Relaxed surfaces of Hf2SnO5 (P21/c)

Miller indices refer to the conventional cell with roughly a = 15.3 Å, b = 5.2 Å, c = 5.3 Å, beta = 96.2°. A slab's termination, or an adsorbate's site, needn't be the most stable one. Unless it was free, the lattice is the bulk crystal's, which may come from another functional.

A (100) slab (8 Hf, 20 O and 4 Sn atoms), relaxed in r2SCAN:
32
Lattice="5.1965 0 0 0 5.3165 0 0 0 27.4247" pbc="T T F"
Sn 0.162 0.514 7.496
Sn 2.436 3.173 7.496
O 3.926 1.791 8.431
O 3.869 4.45 8.431
O 1.292 1.914 8.893
O 1.307 4.573 8.893
Hf 2.799 0.552 9.804
Hf 4.995 3.21 9.804
O 3.487 2.284 10.855
O 4.308 4.942 10.855
O 1.708 0.552 11.533
O 0.89 3.21 11.533
Hf 2.386 2.296 12.583
Hf 0.212 4.955 12.583
O 3.935 0.921 13.455
O 3.86 3.58 13.455
O 1.262 1.076 13.97
O 1.337 3.734 13.97
Hf 4.984 2.359 14.841
Hf 2.81 5.018 14.841
O 3.488 1.445 15.891
O 4.306 4.104 15.891
O 0.889 2.372 16.57
O 1.71 5.03 16.57
Hf 2.397 1.445 17.621
Hf 0.201 4.104 17.621
O 3.905 0.083 18.532
O 3.89 2.741 18.532
O 1.271 0.206 18.993
O 1.328 2.864 18.993
Sn 5.035 1.483 19.929
Sn 2.76 4.141 19.929
